Relaxed point defects in GaInN2 (Pna21)

Each is one defect in a periodic cell, named by the atoms that it adds and removes. Nearby atoms may have rearranged, and its site needn't be the most stable one. Unless it was free, the lattice is the bulk crystal's, which may come from another functional.

One N vacancy (Ga16In16N31, charge +3), relaxed in r2SCAN:
63
Lattice="-5.8019 -6.7409 5.4453 5.8019 -6.7409 5.4453 -5.8019 6.7409 5.4453" pbc="T T T"
N 0.568 -2.411 2.148
Ga -0.464 -0.853 2.7
N -3.269 -2.653 4.642
N -0.376 -0.742 4.656
N -3.478 -5.803 4.911
N 2.309 -5.786 4.855
N -0.567 -4.32 4.879
N -3.475 0.944 4.871
Ga -5.394 -5.887 5.404
Ga 0.45 -5.894 5.439
Ga 3.337 -4.253 5.442
Ga -2.425 -4.209 5.404
In -5.241 -2.566 5.431
In 0.51 -2.543 5.45
In -2.44 -0.863 5.428
Ga -2.503 2.534 5.443
In -5.242 4.256 5.432
Ga -5.334 0.851 5.459
N -5.47 -5.999 7.38
N 0.376 -6.005 7.382
N -2.508 -4.086 7.378
N 3.267 -4.102 7.38
N -5.423 0.74 7.388
N -2.53 2.641 7.382
N 0.576 -9.157 7.605
N -2.314 -7.712 7.601
N 3.473 -7.695 7.59
N -5.219 -2.421 7.594
N 0.571 -2.414 7.602
N -2.324 -0.955 7.59
In -3.416 -5.934 7.733
Ga -3.367 -9.272 8.149
In 2.378 -5.905 8.148
In -6.338 -4.184 8.133
In -0.502 -4.209 8.13
Ga -3.35 -2.519 8.148
In -3.416 0.834 8.138
Ga 2.44 -9.243 8.154
Ga -0.43 -7.577 8.151
Ga -0.464 -0.871 8.17
Ga -6.213 -0.839 8.167
In -6.281 2.531 8.177
N -3.307 -9.398 10.096
N -0.354 -7.463 10.103
N -9.078 -2.635 10.094
N -3.285 -2.647 10.104
N -6.151 -0.742 10.105
N -0.395 -0.732 10.104
N -0.59 -11.047 10.325
N -6.403 -4.286 10.305
N -0.534 -4.314 10.302
In -8.139 -0.873 10.824
In -5.28 -2.532 10.898
In -2.392 -0.782 10.873
In -2.206 -7.857 10.962
Ga -5.774 -5.903 11.006
Ga -2.217 -3.889 11.002
N -2.518 -4.11 12.842
N -5.436 -5.992 12.852
N -2.324 -7.688 13.061
Ga -3.371 -9.283 13.602
In -3.422 -5.909 13.611
In -6.347 -4.163 13.62

One N vacancy (Ga16In16N31, charge -3), loosely relaxed in r2SCAN:
63
Lattice="-5.8019 -6.7409 5.4453 5.8019 -6.7409 5.4453 -5.8019 6.7409 5.4453" pbc="T T T"
N 0.574 -2.423 2.162
N -2.308 -0.941 2.182
Ga -0.414 -0.819 2.725
N -3.224 -2.611 4.688
N -0.289 -0.602 4.67
N -3.46 -5.785 4.822
N 2.329 -5.792 4.874
N -0.551 -4.286 4.897
N -3.518 0.957 4.884
Ga -5.318 -5.904 5.42
Ga 0.453 -5.874 5.447
Ga -2.443 -4.231 5.446
Ga 3.368 -4.221 5.435
In -5.256 -2.545 5.43
In 0.565 -2.466 5.409
In -2.32 -0.786 5.416
Ga -5.415 0.822 5.429
Ga -2.527 2.545 5.446
In -5.385 4.16 5.439
N -5.402 -6.012 7.354
N 0.378 -6.008 7.391
N -2.554 -4.145 7.392
N 3.279 -4.129 7.382
N -5.431 0.724 7.385
N -2.539 2.609 7.393
N -2.286 -7.754 7.497
N 0.608 -9.167 7.581
N -5.207 -2.425 7.595
N 0.564 -2.44 7.586
N -8.105 -1.019 7.63
N -2.315 -0.958 7.578
Ga -0.448 -7.613 8.141
In -6.302 -4.222 8.141
Ga -0.44 -0.849 8.144
Ga -3.332 -9.267 8.152
Ga 2.468 -9.264 8.185
In 2.373 -5.906 8.164
In -0.561 -4.218 8.16
Ga -3.334 -2.537 8.154
Ga -6.247 -0.867 8.161
In -3.427 0.811 8.15
In -6.324 2.527 8.164
In -3.409 -5.978 8.332
N -3.244 -9.413 10.091
N -0.311 -7.531 10.076
N -9.191 -2.651 10.109
N -3.256 -2.565 10.097
N -6.166 -0.705 10.104
N -0.371 -0.739 10.094
N -0.554 -11.074 10.31
N -0.714 -4.373 10.331
N -6.509 -4.219 10.29
In -2.416 -7.445 10.795
In -5.278 -2.53 10.848
In -8.202 -0.857 10.816
Ga -5.198 -5.635 10.856
Ga -2.728 -4.312 10.911
In -2.361 -0.813 10.897
N -5.427 -6.006 12.822
N -2.512 -4.095 12.869
In -3.395 -5.944 13.533
Ga -3.361 -9.293 13.604
In -6.314 -4.205 13.579

One N vacancy (Ga16In16N31, charge +1), loosely relaxed in r2SCAN:
63
Lattice="-5.8019 -6.7409 5.4453 5.8019 -6.7409 5.4453 -5.8019 6.7409 5.4453" pbc="T T T"
N 0.576 -2.4 2.143
Ga -0.5 -0.957 2.808
N -3.277 -2.628 4.663
N -0.376 -0.748 4.706
N -3.454 -5.787 4.866
N 2.328 -5.786 4.877
N -0.578 -4.317 4.869
N -3.482 0.954 4.879
Ga -5.327 -5.855 5.21
Ga 0.449 -5.892 5.432
Ga -2.445 -4.201 5.442
Ga 3.349 -4.22 5.443
In -5.279 -2.507 5.431
In -2.398 -0.826 5.445
Ga -5.358 0.851 5.44
Ga -2.449 2.523 5.427
In -5.27 4.193 5.411
In 0.536 -2.559 5.458
N 0.374 -5.997 7.38
N -2.552 -4.116 7.387
N 3.339 -4.129 7.395
N -5.421 0.728 7.391
N -2.534 2.652 7.381
N 0.566 -9.128 7.581
N 3.492 -7.665 7.599
N -2.379 -7.643 7.611
N -5.227 -2.436 7.6
N 0.59 -2.449 7.624
N -2.318 -0.948 7.608
In -3.573 -5.882 8.118
In -6.241 -4.298 8.124
In -6.329 2.524 8.146
Ga -3.348 -9.251 8.169
Ga 2.441 -9.259 8.162
Ga -0.473 -7.558 8.157
In 2.365 -5.89 8.159
In -0.554 -4.226 8.16
Ga -3.348 -2.519 8.161
Ga -6.257 -0.86 8.161
Ga -0.44 -0.861 8.153
In -3.418 0.844 8.152
N -3.273 -9.383 10.115
N -0.381 -7.466 10.103
N -9.069 -2.631 10.113
N -3.272 -2.627 10.11
N -6.182 -0.729 10.107
N -0.373 -0.733 10.13
N -0.573 -11.041 10.313
N -3.494 -5.785 10.31
N -6.376 -4.335 10.311
N -0.582 -4.318 10.33
In -2.387 -7.563 10.846
In -5.286 -2.537 10.845
Ga -5.352 -5.889 10.909
Ga -2.461 -4.215 10.871
In -8.171 -0.841 10.885
In -2.391 -0.83 10.869
N -2.529 -4.091 12.827
N -5.425 -6.003 12.857
N -2.321 -7.699 13.024
Ga -3.311 -9.28 13.61
In -3.396 -5.913 13.56
In -6.327 -4.175 13.559

One N vacancy (Ga16In16N31, charge -1), loosely relaxed in r2SCAN:
63
Lattice="-5.8019 -6.7409 5.4453 5.8019 -6.7409 5.4453 -5.8019 6.7409 5.4453" pbc="T T T"
N 0.584 -2.426 2.153
Ga -0.458 -0.856 2.685
N -0.409 -0.76 4.643
N -3.305 -2.636 4.677
N -3.487 -5.789 4.841
N 2.333 -5.773 4.87
N -0.58 -4.323 4.888
N -3.467 0.944 4.869
Ga -5.357 -5.891 5.41
Ga 0.455 -5.893 5.442
Ga -2.471 -4.229 5.44
Ga 3.361 -4.183 5.437
In -5.326 -2.516 5.43
In 0.538 -2.544 5.418
In -2.41 -0.855 5.443
Ga -5.345 0.842 5.435
Ga -2.46 2.522 5.446
In -5.258 4.217 5.43
N -5.469 -6.023 7.339
N 0.39 -6.01 7.386
N -2.539 -4.133 7.385
N 3.28 -4.105 7.381
N -5.418 0.73 7.382
N -2.527 2.642 7.39
N 0.576 -9.151 7.591
N -2.326 -7.677 7.569
N 3.467 -7.698 7.585
N -5.217 -2.42 7.601
N 0.584 -2.43 7.584
N -2.328 -0.964 7.61
In 2.391 -5.904 8.14
In -6.31 -4.216 8.124
In -0.531 -4.213 8.125
Ga -0.444 -0.867 8.143
In -3.418 0.835 8.149
Ga -3.335 -9.238 8.164
Ga 2.44 -9.249 8.177
Ga -0.464 -7.58 8.153
Ga -3.346 -2.554 8.158
Ga -6.245 -0.852 8.157
In -6.305 2.529 8.167
In -3.488 -5.918 8.253
N -3.248 -9.309 10.12
N -0.405 -7.452 10.102
N -3.256 -2.699 10.12
N -9.063 -2.645 10.101
N -6.158 -0.734 10.106
N -0.373 -0.743 10.083
N -0.579 -11.056 10.298
N -6.371 -4.328 10.306
N -0.541 -4.318 10.302
In -2.451 -7.37 10.86
Ga -5.435 -5.93 10.865
In -5.275 -2.536 10.872
In -8.18 -0.82 10.863
In -2.372 -0.835 10.863
Ga -2.368 -4.221 10.951
N -5.422 -6.012 12.799
N -2.518 -4.088 12.869
N -2.315 -7.704 13.049
Ga -3.341 -9.267 13.596
In -3.407 -5.917 13.576
In -6.316 -4.198 13.583

One N vacancy (Ga16In16N31, charge +2, atomic moments summing to 0.5 μB), loosely relaxed in r2SCAN:
63
Lattice="-5.8019 -6.7409 5.4453 5.8019 -6.7409 5.4453 -5.8019 6.7409 5.4453" pbc="T T T"
N 0.572 -2.425 2.144
Ga -0.457 -0.86 2.695
N -3.288 -2.655 4.658
N -0.393 -0.761 4.653
N -3.48 -5.798 4.871
N 2.316 -5.779 4.859
N -0.584 -4.322 4.884
N -3.469 0.945 4.866
Ga -5.351 -5.887 5.435
Ga 0.447 -5.896 5.43
Ga -2.456 -4.231 5.434
Ga 3.348 -4.223 5.443
In 0.519 -2.554 5.439
In -5.287 -2.544 5.428
In -2.433 -0.864 5.429
Ga -5.333 0.846 5.447
Ga -2.483 2.532 5.434
In -5.241 4.241 5.424
N -5.425 -6.008 7.404
N 0.38 -6.011 7.376
N -2.527 -4.117 7.403
N 3.274 -4.104 7.384
N -5.422 0.739 7.384
N -2.52 2.634 7.377
N 0.577 -9.164 7.596
N -2.315 -7.71 7.604
N 3.476 -7.698 7.587
N -5.223 -2.418 7.593
N 0.575 -2.417 7.598
N -2.322 -0.957 7.595
In -3.408 -5.936 8.064
In 2.382 -5.905 8.141
In -6.328 -4.193 8.126
In -0.503 -4.21 8.121
Ga -3.353 -2.524 8.146
Ga -6.242 -0.843 8.144
In -3.418 0.834 8.14
Ga -3.359 -9.28 8.153
Ga 2.443 -9.254 8.159
Ga -0.43 -7.585 8.152
Ga -0.456 -0.868 8.171
In -6.297 2.528 8.172
N -3.291 -9.38 10.101
N -0.364 -7.46 10.099
N -9.06 -2.625 10.091
N -3.282 -2.647 10.103
N -6.173 -0.738 10.095
N -0.379 -0.727 10.113
N -0.581 -11.062 10.33
N -6.385 -4.301 10.301
N -0.528 -4.314 10.297
In -2.338 -7.63 10.85
In -5.286 -2.525 10.881
In -8.166 -0.832 10.861
In -2.382 -0.794 10.867
Ga -5.67 -5.919 10.963
Ga -2.27 -3.989 10.957
N -5.432 -6 12.838
N -2.521 -4.113 12.83
N -2.33 -7.678 13.005
Ga -3.352 -9.263 13.586
In -3.42 -5.914 13.604
In -6.335 -4.182 13.618

One N vacancy (Ga16In16N31, charge -2, atomic moments summing to 0.6 μB), loosely relaxed in r2SCAN:
63
Lattice="-5.8019 -6.7409 5.4453 5.8019 -6.7409 5.4453 -5.8019 6.7409 5.4453" pbc="T T T"
N 0.581 -2.419 2.156
N -2.304 -0.938 2.183
Ga -0.412 -0.821 2.728
N -3.24 -2.61 4.696
N -0.297 -0.625 4.681
N -3.467 -5.787 4.838
N 2.33 -5.798 4.875
N -0.562 -4.294 4.896
N -3.503 0.957 4.876
Ga -5.327 -5.903 5.431
Ga 0.448 -5.879 5.439
Ga 3.364 -4.221 5.437
In -5.269 -2.537 5.429
In 0.546 -2.49 5.417
In -2.329 -0.793 5.424
Ga -5.395 0.833 5.428
Ga -2.499 2.54 5.435
In -5.352 4.167 5.433
Ga -2.451 -4.228 5.451
N -5.394 -6.007 7.37
N 0.378 -6.008 7.385
N -2.561 -4.146 7.397
N 3.282 -4.116 7.38
N -5.423 0.734 7.379
N -2.532 2.606 7.384
N -2.273 -7.772 7.496
N 0.61 -9.167 7.588
N -5.222 -2.418 7.592
N 0.558 -2.439 7.592
N -2.321 -0.965 7.587
Ga -3.333 -9.276 8.142
Ga -0.44 -7.609 8.136
In -6.303 -4.218 8.135
Ga -6.259 -0.851 8.133
Ga 2.47 -9.255 8.193
In 2.375 -5.9 8.155
In -0.562 -4.221 8.159
Ga -3.348 -2.539 8.154
Ga -0.45 -0.856 8.16
In -3.422 0.812 8.151
In -6.313 2.534 8.165
In -3.39 -6 8.289
N -3.26 -9.409 10.089
N -0.337 -7.509 10.08
N -9.154 -2.651 10.089
N -3.277 -2.595 10.103
N -6.179 -0.705 10.081
N -0.375 -0.742 10.108
N -0.559 -11.071 10.318
N -0.692 -4.364 10.335
N -6.453 -4.25 10.294
In -2.426 -7.468 10.75
In -8.2 -0.852 10.824
Ga -5.237 -5.703 10.902
Ga -2.661 -4.275 10.935
In -5.294 -2.513 10.857
In -2.367 -0.828 10.899
N -5.436 -6.007 12.849
N -2.506 -4.089 12.885
N -2.326 -7.716 13.001
Ga -3.361 -9.274 13.582
In -3.411 -5.919 13.562
In -6.318 -4.196 13.591

One Ga vacancy (Ga15In16N32, charge -3), relaxed in r2SCAN:
63
Lattice="-5.8019 -6.7409 5.4453 5.8019 -6.7409 5.4453 -5.8019 6.7409 5.4453" pbc="T T T"
N 0.569 -2.44 2.163
Ga -0.44 -0.836 2.738
N -3.267 -2.641 4.653
N -0.417 -0.746 4.705
N -3.266 -5.787 4.85
N 2.315 -5.773 4.889
N -0.521 -4.294 4.873
N -3.484 0.964 4.861
Ga 0.447 -5.895 5.434
Ga -2.418 -4.233 5.424
Ga 3.338 -4.166 5.421
In -5.282 -2.605 5.422
In 0.513 -2.516 5.435
In -2.417 -0.835 5.42
Ga -5.352 0.85 5.444
Ga -2.443 2.529 5.438
In -5.283 4.273 5.43
N 0.362 -6.014 7.39
N -2.496 -4.078 7.389
N 3.249 -4.1 7.386
N -5.43 0.726 7.396
N -2.537 2.626 7.382
N -5.448 -6.036 7.524
N 0.576 -9.182 7.59
N -2.307 -7.71 7.6
N 3.467 -7.697 7.606
N -5.217 -2.423 7.6
N 0.592 -2.437 7.579
N -2.356 -0.937 7.568
In -3.463 -5.906 8.047
Ga 2.448 -9.271 8.147
In 2.381 -5.909 8.133
In -6.31 -4.251 8.069
Ga -3.352 -9.265 8.162
Ga -0.443 -7.613 8.173
In -0.513 -4.197 8.183
Ga -3.345 -2.515 8.179
Ga -6.255 -0.866 8.165
Ga -0.459 -0.867 8.16
In -3.425 0.837 8.171
In -6.343 2.528 8.152
N -0.421 -0.857 10.019
N -3.327 -9.323 10.105
N -0.344 -7.47 10.118
N -9.067 -2.639 10.113
N -3.272 -2.621 10.125
N -6.138 -0.757 10.111
N -0.696 -10.907 10.287
N -3.461 -5.784 10.287
N -6.389 -4.313 10.303
N -0.562 -4.327 10.345
Ga -5.347 -5.886 10.843
In -2.365 -7.557 10.853
Ga -2.453 -4.216 10.874
In -5.269 -2.559 10.871
In -8.18 -0.819 10.866
In -2.283 -0.776 10.872
N -5.432 -6.02 12.792
N -2.538 -4.116 12.823
N -2.324 -7.693 13.025
Ga -3.344 -9.259 13.609
In -3.47 -5.914 13.679
In -6.322 -4.254 13.665

One Ga vacancy (Ga15In16N32, charge -2, atomic moments summing to 0.7 μB), loosely relaxed in r2SCAN:
63
Lattice="-5.8019 -6.7409 5.4453 5.8019 -6.7409 5.4453 -5.8019 6.7409 5.4453" pbc="T T T"
N 0.574 -2.432 2.167
Ga -0.441 -0.83 2.74
N -3.266 -2.645 4.658
N -0.403 -0.749 4.708
N -3.29 -5.787 4.853
N 2.312 -5.781 4.886
N -0.519 -4.295 4.877
N -3.48 0.959 4.872
Ga 0.443 -5.897 5.437
Ga -2.418 -4.24 5.425
Ga 3.306 -4.189 5.442
In -5.265 -2.599 5.432
In 0.522 -2.521 5.438
In -2.406 -0.838 5.418
Ga -5.347 0.85 5.448
Ga -2.445 2.529 5.438
In -5.261 4.261 5.447
N 0.366 -6.014 7.393
N -2.498 -4.084 7.387
N 3.248 -4.102 7.392
N -5.43 0.729 7.396
N -2.539 2.628 7.383
N -5.463 -6.029 7.498
N 0.576 -9.177 7.591
N -2.308 -7.706 7.603
N 3.464 -7.696 7.617
N -5.216 -2.429 7.599
N 0.586 -2.43 7.594
N -2.348 -0.938 7.573
In -3.475 -5.907 8.042
In 2.376 -5.907 8.15
In -6.313 -4.249 8.096
Ga -0.455 -0.849 8.119
Ga -3.346 -9.261 8.163
Ga 2.448 -9.274 8.154
Ga -0.446 -7.608 8.172
In -0.517 -4.202 8.172
Ga -3.341 -2.521 8.171
Ga -6.251 -0.866 8.161
In -3.426 0.836 8.165
In -6.338 2.532 8.156
N -0.469 -0.876 10.012
N -3.302 -9.335 10.111
N -0.347 -7.481 10.123
N -9.065 -2.633 10.115
N -3.265 -2.623 10.121
N -6.135 -0.755 10.106
N -0.723 -10.888 10.239
N -3.457 -5.782 10.283
N -6.384 -4.316 10.319
N -0.555 -4.313 10.338
Ga -5.338 -5.89 10.843
In -2.368 -7.551 10.859
Ga -2.449 -4.218 10.876
In -5.27 -2.554 10.867
In -8.171 -0.812 10.869
In -2.344 -0.791 10.897
N -5.417 -6.015 12.797
N -2.531 -4.109 12.821
N -2.32 -7.697 13.025
Ga -3.343 -9.255 13.612
In -6.319 -4.243 13.6
In -3.441 -5.91 13.673

One In vacancy (Ga16In15N32, charge -3), loosely relaxed in r2SCAN:
63
Lattice="-5.8019 -6.7409 5.4453 5.8019 -6.7409 5.4453 -5.8019 6.7409 5.4453" pbc="T T T"
N 0.586 -2.432 2.127
Ga -0.39 -0.817 2.687
N -3.49 -5.772 4.749
N -3.294 -2.617 4.662
N -0.373 -0.741 4.658
N 2.333 -5.792 4.884
N -0.569 -4.322 4.872
N -3.477 0.964 4.869
Ga -5.335 -5.895 5.432
Ga 0.447 -5.896 5.435
Ga -2.483 -4.227 5.449
In -2.377 -0.835 5.421
Ga -5.357 0.848 5.434
Ga -2.451 2.547 5.427
In -5.276 4.198 5.398
Ga 3.36 -4.205 5.455
In -5.286 -2.535 5.451
In 0.516 -2.539 5.457
N -5.531 -6.03 7.295
N -2.524 -4.032 7.324
N 0.406 -6.022 7.381
N 3.306 -4.091 7.403
N -5.432 0.728 7.389
N -2.547 2.603 7.376
N 0.616 -9.193 7.565
N -2.241 -7.799 7.629
N 3.473 -7.691 7.625
N 0.571 -2.451 7.624
N -5.232 -2.408 7.618
N -2.344 -0.933 7.589
Ga -3.336 -9.25 8.136
Ga -0.433 -7.621 8.132
In 2.404 -5.886 8.142
In -6.217 -4.279 8.129
In -0.637 -4.279 8.125
Ga -3.335 -2.555 8.138
Ga 2.466 -9.261 8.17
Ga -6.294 -0.855 8.155
Ga -0.469 -0.869 8.161
In -3.426 0.824 8.157
In -6.303 2.547 8.162
N -3.3 -9.401 10.099
N -0.337 -7.481 10.092
N -9.06 -2.594 10.118
N -3.272 -2.61 10.106
N -0.386 -0.751 10.094
N -6.215 -0.719 10.111
N -0.581 -11.041 10.297
N -6.384 -4.319 10.309
N -0.576 -4.327 10.308
In -2.407 -7.528 10.687
N -3.487 -5.77 10.692
In -5.292 -2.526 10.84
Ga -5.351 -5.891 10.882
Ga -2.462 -4.21 10.882
In -2.36 -0.831 10.908
In -8.235 -0.738 11.001
N -5.507 -6.014 12.849
N -2.469 -4.051 12.851
N -2.314 -7.72 12.953
In -3.421 -5.912 13.412
Ga -3.329 -9.246 13.603
In -6.339 -4.192 13.582

One In vacancy (Ga16In15N32, charge -2, atomic moments summing to 0.7 μB), loosely relaxed in r2SCAN:
63
Lattice="-5.8019 -6.7409 5.4453 5.8019 -6.7409 5.4453 -5.8019 6.7409 5.4453" pbc="T T T"
N 0.598 -2.431 2.132
N -2.297 -0.925 2.173
Ga -0.372 -0.835 2.707
N -3.485 -5.786 4.747
N -3.281 -2.614 4.67
N -0.365 -0.735 4.661
N 2.33 -5.796 4.876
N -0.572 -4.32 4.888
N -3.477 0.962 4.876
Ga -5.325 -5.89 5.396
Ga 0.447 -5.902 5.433
Ga -2.485 -4.243 5.403
Ga 3.354 -4.211 5.442
In -5.286 -2.527 5.437
In 0.527 -2.535 5.449
In -2.369 -0.825 5.419
Ga -5.359 0.846 5.437
Ga -2.453 2.544 5.434
In -5.272 4.192 5.405
N -5.535 -6 7.292
N -2.53 -4.012 7.307
N 0.4 -6.028 7.379
N 3.295 -4.104 7.392
N -5.432 0.728 7.39
N -2.539 2.6 7.382
N 0.632 -9.184 7.579
N -2.248 -7.782 7.61
N 0.549 -2.469 7.62
N -5.244 -2.406 7.607
N -2.338 -0.963 7.588
Ga -3.323 -9.245 8.136
Ga -0.442 -7.622 8.132
In -0.613 -4.297 8.144
In -6.262 -4.234 8.145
In -3.424 0.817 8.15
Ga 2.486 -9.251 8.173
In 2.389 -5.889 8.152
Ga -3.375 -2.535 8.162
Ga -0.464 -0.871 8.168
Ga -6.3 -0.85 8.154
In -6.295 2.546 8.167
N -3.293 -9.399 10.096
N -0.343 -7.479 10.09
N -9.066 -2.608 10.109
N -3.279 -2.618 10.111
N -0.385 -0.75 10.108
N -6.209 -0.723 10.104
N -0.58 -11.044 10.306
N -6.385 -4.317 10.312
N -0.579 -4.326 10.312
In -2.406 -7.529 10.702
N -3.487 -5.766 10.678
Ga -5.349 -5.884 10.887
Ga -2.46 -4.21 10.892
In -5.299 -2.523 10.859
In -2.371 -0.834 10.897
In -8.222 -0.769 10.98
N -5.508 -6.015 12.854
N -2.462 -4.046 12.86
N -2.325 -7.728 12.96
In -3.42 -5.911 13.403
Ga -3.34 -9.258 13.601
In -6.332 -4.187 13.584

One interstitial N atom (Ga16In16N33, charge +1, atomic moments summing to 1.5 μB), loosely relaxed in r2SCAN:
65
Lattice="-5.8019 -6.7409 5.4453 5.8019 -6.7409 5.4453 -5.8019 6.7409 5.4453" pbc="T T T"
N 0.588 -2.409 2.168
N -2.325 -0.959 2.191
Ga -0.446 -0.855 2.729
N -3.237 -2.657 4.709
N -0.388 -0.729 4.662
N 2.337 -5.79 4.905
N -0.457 -4.266 4.906
N -3.471 0.955 4.895
N -2.956 -5.81 5.286
In -2.381 -0.806 5.448
Ga -5.675 -5.911 5.482
Ga 0.477 -5.887 5.471
Ga 3.298 -4.196 5.479
In -5.246 -2.566 5.464
In 0.569 -2.462 5.475
Ga -5.326 0.846 5.488
Ga -2.454 2.504 5.46
In -5.276 4.227 5.458
Ga -2.218 -4.01 5.592
N -5.429 -5.999 7.389
N 0.385 -6.012 7.414
N 3.264 -4.101 7.422
N -5.411 0.741 7.43
N -2.525 2.646 7.403
N -2.457 -4.058 7.492
N 0.607 -9.181 7.637
N -5.207 -2.427 7.619
N 0.595 -2.391 7.641
N -2.338 -0.942 7.608
N -2.285 -7.715 7.703
In -3.395 -5.895 8.125
Ga -3.356 -9.279 8.203
Ga 2.48 -9.288 8.203
Ga -0.389 -7.597 8.218
In 2.392 -5.909 8.179
In -6.329 -4.184 8.165
In -0.446 -4.2 8.218
Ga -3.344 -2.498 8.204
Ga -6.222 -0.847 8.178
Ga -0.474 -0.843 8.175
In -3.407 0.843 8.184
In -6.297 2.542 8.181
N -9.775 0.934 9.927
N -3.277 -9.366 10.135
N -3.267 -2.659 10.133
N -9.075 -2.635 10.136
N -6.084 -0.758 10.129
N -0.48 -0.782 10.127
N -0.302 -7.488 10.15
N -0.653 -11.013 10.338
N -3.464 -5.798 10.347
N -6.388 -4.305 10.319
N -0.531 -4.324 10.364
In -2.315 -7.6 10.823
Ga -5.386 -5.886 10.844
Ga -2.404 -4.212 10.871
In -5.229 -2.588 10.912
In -2.459 -0.864 10.924
In -7.971 -1.072 11.017
N -5.499 -6.008 12.786
N -2.486 -4.096 12.832
N -2.284 -7.711 13.025
In -3.436 -5.94 13.254
Ga -3.332 -9.244 13.633
In -6.326 -4.206 13.617

One interstitial N atom (Ga16In16N33, charge +3), loosely relaxed in r2SCAN:
65
Lattice="-5.8019 -6.7409 5.4453 5.8019 -6.7409 5.4453 -5.8019 6.7409 5.4453" pbc="T T T"
N 0.575 -2.388 2.174
Ga -0.469 -0.834 2.735
N 2.473 -5.83 4.739
N -3.233 -2.657 4.667
N -0.39 -0.778 4.677
N -3.458 -5.785 4.904
N -3.492 0.951 4.862
Ga 0.69 -6.237 5.046
Ga 3.358 -4.223 5.414
In -5.277 -2.532 5.387
In -2.385 -0.844 5.431
Ga -5.351 0.837 5.399
Ga -2.444 2.537 5.402
In -5.184 4.312 5.439
Ga -5.363 -5.869 5.451
In 0.561 -2.483 5.511
N -0.446 -4.669 5.624
Ga -2.584 -4.208 5.574
N -0.232 -5.079 6.892
N 0.468 -6.189 7.056
N -2.525 2.687 7.338
N -5.461 -6.014 7.386
N 3.214 -4.106 7.354
N -5.421 0.705 7.387
N -2.701 -4.033 7.475
N -5.309 -2.409 7.525
N 0.578 -9.154 7.585
N -2.333 -7.66 7.593
N 3.457 -7.695 7.595
N 0.547 -2.327 7.645
N -2.338 -0.96 7.587
In -6.332 2.567 7.698
In -3.361 0.864 8.023
In -6.352 -4.2 8.107
Ga -6.337 -0.886 8.064
Ga -3.352 -9.256 8.162
Ga 2.443 -9.259 8.174
Ga -0.5 -7.686 8.174
In -3.475 -5.903 8.169
In 2.459 -5.898 8.175
Ga -3.502 -2.431 8.17
Ga -0.468 -0.744 8.161
In -0.844 -3.72 8.459
N -6.218 -0.89 9.992
N -3.308 -9.404 10.1
N -0.386 -7.458 10.072
N -9.046 -2.622 10.085
N -3.296 -2.624 10.111
N -0.35 -0.708 10.103
N -0.573 -11.044 10.313
N -3.51 -5.809 10.321
N -6.398 -4.374 10.267
N -0.602 -4.263 10.503
In -2.406 -7.576 10.844
Ga -5.378 -5.911 10.881
Ga -2.567 -4.236 10.91
In -5.309 -2.632 10.869
In -2.321 -0.874 10.875
In -8.164 -0.827 10.87
N -5.445 -5.95 12.823
N -2.596 -4.115 12.857
N -2.388 -7.677 12.993
Ga -3.371 -9.249 13.597
In -3.459 -5.919 13.623
In -6.344 -4.188 13.599

One interstitial N atom (Ga16In16N33, charge -1), loosely relaxed in r2SCAN:
65
Lattice="-5.8019 -6.7409 5.4453 5.8019 -6.7409 5.4453 -5.8019 6.7409 5.4453" pbc="T T T"
N 0.596 -2.407 2.124
Ga -0.415 -0.849 2.694
N -3.183 -2.638 4.544
N -0.342 -0.727 4.637
N 2.331 -5.806 4.828
N -0.521 -4.275 4.845
N -3.47 -5.746 4.873
N -3.484 0.921 4.881
In -5.216 -2.564 5.268
Ga -5.342 -5.847 5.419
Ga 0.469 -5.844 5.449
Ga -2.394 -4.198 5.404
Ga 3.349 -4.227 5.391
In 0.541 -2.509 5.439
In -2.356 -0.853 5.411
Ga -5.354 0.789 5.445
In -5.256 4.2 5.41
Ga -2.475 2.5 5.462
N -4.648 -2.283 7.222
N 3.191 -4.143 7.338
N 0.599 -9.152 7.446
N -5.404 -5.992 7.367
N 0.42 -6.023 7.378
N -2.337 -4.169 7.35
N -5.467 0.717 7.395
N -2.579 2.612 7.4
N 3.523 -7.673 7.546
N -2.345 -7.693 7.613
N 0.615 -2.411 7.601
N -2.139 -0.891 7.563
Ga 2.475 -9.25 8.053
Ga -0.439 -7.606 8.077
In -3.396 -5.855 8.125
Ga -3.036 -2.531 8.096
In -3.439 0.745 8.108
In -6.29 2.561 8.132
Ga -3.352 -9.269 8.168
In 2.381 -5.954 8.156
In -6.468 -4.348 8.213
In -0.393 -4.231 8.171
N -5.678 -2.448 8.228
Ga -0.331 -0.803 8.167
Ga -6.431 -0.73 8.262
N -0.377 -7.489 10.034
N -3.157 -2.623 10.04
N -3.27 -9.368 10.108
N -9.047 -2.644 10.091
N -0.309 -0.72 10.112
N -0.59 -11.061 10.24
N -6.274 -0.591 10.198
N -3.46 -5.768 10.285
N -0.525 -4.342 10.326
N -6.42 -4.389 10.399
In -5.279 -2.507 10.565
In -2.362 -7.563 10.833
Ga -2.412 -4.211 10.847
In -2.336 -0.815 10.831
Ga -5.327 -5.898 10.887
In -8.234 -0.816 10.911
N -5.368 -5.969 12.826
N -2.475 -4.087 12.781
N -2.424 -7.627 12.999
In -6.33 -4.175 13.479
Ga -3.318 -9.257 13.581
In -3.41 -5.827 13.596
